Relaxed structures from a DFT study of CH3CH2CHCH2 adsorbed on Ru(10-11)

They can include metastable forms and reference structures, such as a clean host or a free molecule. Learned potentials proposed many of the starting structures, and made any amorphous part.

A slab (C4H8Ru56), relaxed in rev-vdW-DF2 with the first 28 atoms held:
68
Lattice="9.7555 0 0 -4.8777 9.4871 0 0 0 25" pbc="T T F"
Ru 3.493 0 6
Ru 8.371 1.355 6
Ru 3.493 2.711 6
Ru -1.385 4.066 6
Ru 3.493 5.421 6
Ru -1.385 6.777 6
Ru 3.493 8.132 6
Ru 0.866 0 6.343
Ru 5.743 1.355 6.343
Ru 0.866 2.711 6.343
Ru 5.744 4.066 6.343
Ru 0.866 5.421 6.343
Ru 5.744 6.777 6.343
Ru 0.866 8.132 6.343
Ru 7.241 0 8.058
Ru 2.363 1.355 8.058
Ru 7.241 2.711 8.058
Ru 2.363 4.066 8.058
Ru -2.515 5.421 8.058
Ru 2.363 6.777 8.058
Ru -2.515 8.132 8.058
Ru 4.614 0 8.401
Ru -0.264 1.355 8.401
Ru 4.614 2.711 8.401
Ru -0.264 4.066 8.401
Ru 4.614 5.421 8.401
Ru -0.264 6.777 8.401
Ru 4.614 8.132 8.401
Ru 1.236 0.01 10.143
Ru 6.108 1.363 10.17
Ru 1.22 2.713 10.158
Ru 6.098 4.072 10.155
Ru 1.218 5.428 10.155
Ru 6.101 6.786 10.153
Ru 1.23 8.141 10.151
Ru 3.49 1.368 10.48
Ru 8.337 2.708 10.502
Ru 3.475 4.08 10.487
Ru -1.406 5.419 10.492
Ru 3.466 6.784 10.497
Ru -1.395 8.133 10.481
Ru 3.479 9.479 10.47
Ru 4.978 0.006 12.133
Ru 0.149 1.358 12.131
Ru 4.99 2.725 12.144
Ru 0.138 4.066 12.143
Ru 5.005 5.442 12.144
Ru 0.135 6.78 12.141
Ru 5.031 8.134 12.126
Ru 2.352 0.008 12.427
Ru 2.349 2.717 12.433
Ru 7.221 4.096 12.445
Ru 2.343 5.423 12.43
Ru -2.527 6.794 12.427
Ru 7.266 1.378 12.536
Ru 2.349 8.117 12.469
C 7.628 0.066 14.283
H 2.168 8.587 14.438
H -2.135 4.186 14.491
H 3.793 9.465 14.605
C 6.922 1.266 14.668
H 5.843 1.17 14.854
H 6.056 3.798 15.317
H -1.047 2.219 15.39
C 7.148 3.713 15.397
C 7.619 2.274 15.556
H 7.492 4.355 16.223
H 7.443 1.963 16.605

A slab (C4H8Ru56), relaxed in rev-vdW-DF2 with the first 28 atoms held:
68
Lattice="9.7555 0 0 -4.8777 9.4871 0 0 0 25" pbc="T T F"
Ru 3.493 0 6
Ru 8.371 1.355 6
Ru 3.493 2.711 6
Ru -1.385 4.066 6
Ru 3.493 5.421 6
Ru -1.385 6.777 6
Ru 3.493 8.132 6
Ru 0.866 0 6.343
Ru 5.743 1.355 6.343
Ru 0.866 2.711 6.343
Ru 5.744 4.066 6.343
Ru 0.866 5.421 6.343
Ru 5.744 6.777 6.343
Ru 0.866 8.132 6.343
Ru 7.241 0 8.058
Ru 2.363 1.355 8.058
Ru 7.241 2.711 8.058
Ru 2.363 4.066 8.058
Ru -2.515 5.421 8.058
Ru 2.363 6.777 8.058
Ru -2.515 8.132 8.058
Ru 4.614 0 8.401
Ru -0.264 1.355 8.401
Ru 4.614 2.711 8.401
Ru -0.264 4.066 8.401
Ru 4.614 5.421 8.401
Ru -0.264 6.777 8.401
Ru 4.614 8.132 8.401
Ru 1.217 0.007 10.129
Ru 6.097 1.357 10.151
Ru 1.231 2.71 10.165
Ru 6.097 4.073 10.153
Ru 1.22 5.428 10.158
Ru 6.104 6.794 10.15
Ru 1.226 8.15 10.166
Ru 8.36 0.009 10.484
Ru 3.463 1.345 10.497
Ru 8.356 2.718 10.481
Ru 3.468 4.067 10.487
Ru -1.405 5.428 10.484
Ru 3.469 6.782 10.484
Ru -1.394 8.131 10.479
Ru 5.032 2.739 12.12
Ru 0.136 4.076 12.139
Ru 5.01 5.435 12.14
Ru 0.14 6.769 12.136
Ru 5.034 8.144 12.142
Ru 5.011 0.003 12.209
Ru 0.104 1.365 12.153
Ru 7.229 1.366 12.417
Ru 7.229 4.081 12.423
Ru 2.346 5.434 12.43
Ru -2.533 6.766 12.425
Ru 2.373 8.129 12.434
Ru 2.328 0.003 12.535
Ru 2.377 2.728 12.47
H 4.773 0.575 14.119
C 3.718 0.138 14.174
C 2.655 1.127 14.345
H 3.047 2.203 14.31
H -0.22 1.374 14.455
H -1.177 8.744 14.824
H 0.547 2.807 15.197
C 0.365 1.73 15.337
C 1.657 0.944 15.477
H -3.444 9.355 15.575
H -0.289 1.595 16.212
H 2.161 1.246 16.416

A slab (C4H8Ru56), relaxed in rev-vdW-DF2 with the first 28 atoms held:
68
Lattice="9.7555 0 0 -4.8777 9.4871 0 0 0 25" pbc="T T F"
Ru 3.493 0 6
Ru 8.371 1.355 6
Ru 3.493 2.711 6
Ru -1.385 4.066 6
Ru 3.493 5.421 6
Ru -1.385 6.777 6
Ru 3.493 8.132 6
Ru 0.866 0 6.343
Ru 5.743 1.355 6.343
Ru 0.866 2.711 6.343
Ru 5.744 4.066 6.343
Ru 0.866 5.421 6.343
Ru 5.744 6.777 6.343
Ru 0.866 8.132 6.343
Ru 7.241 0 8.058
Ru 2.363 1.355 8.058
Ru 7.241 2.711 8.058
Ru 2.363 4.066 8.058
Ru -2.515 5.421 8.058
Ru 2.363 6.777 8.058
Ru -2.515 8.132 8.058
Ru 4.614 0 8.401
Ru -0.264 1.355 8.401
Ru 4.614 2.711 8.401
Ru -0.264 4.066 8.401
Ru 4.614 5.421 8.401
Ru -0.264 6.777 8.401
Ru 4.614 8.132 8.401
Ru 6.107 1.353 10.148
Ru 1.218 8.144 10.119
Ru 1.22 2.72 10.157
Ru 6.099 4.075 10.154
Ru 1.231 5.436 10.161
Ru 6.099 6.791 10.157
Ru -3.651 9.482 10.168
Ru 8.364 0.007 10.487
Ru 3.466 1.363 10.486
Ru 8.353 2.715 10.484
Ru 3.467 4.073 10.482
Ru -1.398 5.425 10.481
Ru 3.462 6.793 10.491
Ru -1.396 8.136 10.483
Ru 0.147 1.374 12.138
Ru 5.016 2.71 12.138
Ru 0.134 4.079 12.143
Ru 5.035 5.403 12.117
Ru 0.104 6.784 12.137
Ru 0.157 9.483 12.14
Ru 5.011 8.138 12.204
Ru 2.379 0.013 12.437
Ru 7.221 1.376 12.422
Ru 2.349 2.719 12.428
Ru 7.231 4.065 12.428
Ru -2.511 6.772 12.43
Ru 2.368 5.416 12.474
Ru 2.328 8.149 12.539
H 4.758 7.589 14.061
C 3.687 8.007 14.198
H 3.143 5.876 14.292
C 2.703 6.928 14.281
H 8.976 0.555 14.772
H 1.905 7.027 15.025
C 3.693 9.121 15.23
H 2.652 9.344 15.522
H -4.18 8.561 16.173
C 4.529 8.75 16.459
H 4.14 7.842 16.944
H 9.4 0.077 17.198

A slab (C4H8Ru56), relaxed in rev-vdW-DF2 with the first 28 atoms held:
68
Lattice="9.7555 0 0 -4.8777 9.4871 0 0 0 25" pbc="T T F"
Ru 3.493 0 6
Ru 8.371 1.355 6
Ru 3.493 2.711 6
Ru -1.385 4.066 6
Ru 3.493 5.421 6
Ru -1.385 6.777 6
Ru 3.493 8.132 6
Ru 0.866 0 6.343
Ru 5.743 1.355 6.343
Ru 0.866 2.711 6.343
Ru 5.744 4.066 6.343
Ru 0.866 5.421 6.343
Ru 5.744 6.777 6.343
Ru 0.866 8.132 6.343
Ru 7.241 0 8.058
Ru 2.363 1.355 8.058
Ru 7.241 2.711 8.058
Ru 2.363 4.066 8.058
Ru -2.515 5.421 8.058
Ru 2.363 6.777 8.058
Ru -2.515 8.132 8.058
Ru 4.614 0 8.401
Ru -0.264 1.355 8.401
Ru 4.614 2.711 8.401
Ru -0.264 4.066 8.401
Ru 4.614 5.421 8.401
Ru -0.264 6.777 8.401
Ru 4.614 8.132 8.401
Ru 6.098 1.369 10.122
Ru 6.11 4.064 10.15
Ru 1.221 0.014 10.155
Ru 1.227 2.705 10.169
Ru 1.22 5.431 10.156
Ru 6.099 6.785 10.154
Ru 1.231 8.146 10.159
Ru 8.339 0.017 10.491
Ru 3.483 1.357 10.482
Ru -1.391 2.718 10.482
Ru 3.468 4.075 10.485
Ru -1.403 5.426 10.489
Ru 3.468 6.784 10.483
Ru -1.398 8.134 10.482
Ru 4.982 0.007 12.137
Ru 5.028 2.704 12.136
Ru 0.151 4.084 12.135
Ru 5.016 5.422 12.138
Ru 0.135 6.79 12.145
Ru 5.033 8.113 12.118
Ru 0.13 1.363 12.203
Ru 2.378 2.722 12.438
Ru 7.228 4.084 12.438
Ru 2.35 5.43 12.428
Ru -2.525 6.782 12.428
Ru -2.513 9.484 12.428
Ru 7.207 1.373 12.535
Ru 2.367 8.128 12.473
H -0.139 0.726 14.054
C 8.583 1.21 14.213
C 7.547 0.176 14.277
H 3.079 8.595 14.3
H 7.545 4.009 14.577
H 6.748 0.29 15.019
H -0.125 2.851 15.104
C -1.055 2.287 15.286
H 6.558 2.779 15.433
C 7.542 3.267 15.418
H 8.835 1.767 16.255
H 7.648 3.88 16.326

A slab (C4H8Ru56), relaxed in rev-vdW-DF2 with the first 28 atoms held:
68
Lattice="9.7555 0 0 -4.8777 9.4871 0 0 0 25" pbc="T T F"
Ru 3.493 0 6
Ru 8.371 1.355 6
Ru 3.493 2.711 6
Ru -1.385 4.066 6
Ru 3.493 5.421 6
Ru -1.385 6.777 6
Ru 3.493 8.132 6
Ru 0.866 0 6.343
Ru 5.743 1.355 6.343
Ru 0.866 2.711 6.343
Ru 5.744 4.066 6.343
Ru 0.866 5.421 6.343
Ru 5.744 6.777 6.343
Ru 0.866 8.132 6.343
Ru 7.241 0 8.058
Ru 2.363 1.355 8.058
Ru 7.241 2.711 8.058
Ru 2.363 4.066 8.058
Ru -2.515 5.421 8.058
Ru 2.363 6.777 8.058
Ru -2.515 8.132 8.058
Ru 4.614 0 8.401
Ru -0.264 1.355 8.401
Ru 4.614 2.711 8.401
Ru -0.264 4.066 8.401
Ru 4.614 5.421 8.401
Ru -0.264 6.777 8.401
Ru 4.614 8.132 8.401
Ru 1.231 0.007 10.14
Ru 6.107 1.36 10.161
Ru 1.225 2.716 10.155
Ru 6.097 4.074 10.153
Ru 1.22 5.431 10.156
Ru 6.101 6.79 10.157
Ru 1.231 8.141 10.177
Ru 8.354 0.016 10.468
Ru 3.488 1.358 10.486
Ru 8.344 2.716 10.493
Ru 3.473 4.077 10.487
Ru -1.404 5.421 10.484
Ru 3.463 6.787 10.491
Ru -1.385 8.134 10.487
Ru 0.156 1.365 12.123
Ru 5.004 2.728 12.143
Ru 0.13 4.061 12.143
Ru 5.001 5.435 12.145
Ru 0.131 6.761 12.146
Ru 5.017 8.138 12.127
Ru 4.984 0.014 12.166
Ru 2.335 0.005 12.416
Ru 2.35 2.718 12.433
Ru 7.216 4.083 12.426
Ru 2.345 5.398 12.429
Ru -2.537 6.781 12.422
Ru 7.244 1.401 12.467
Ru 2.379 8.128 12.549
H -0.046 9.31 14.316
C 2.8 9.458 14.267
H 7.246 1.016 14.434
H -0.391 6.764 14.514
C 1.909 8.387 14.645
H 3.846 9.412 14.583
C 0.496 8.678 15.085
H 2.375 7.544 15.172
C -0.329 7.441 15.395
H -1.36 7.699 15.677
H 0.523 9.342 15.972
H 0.126 6.857 16.21
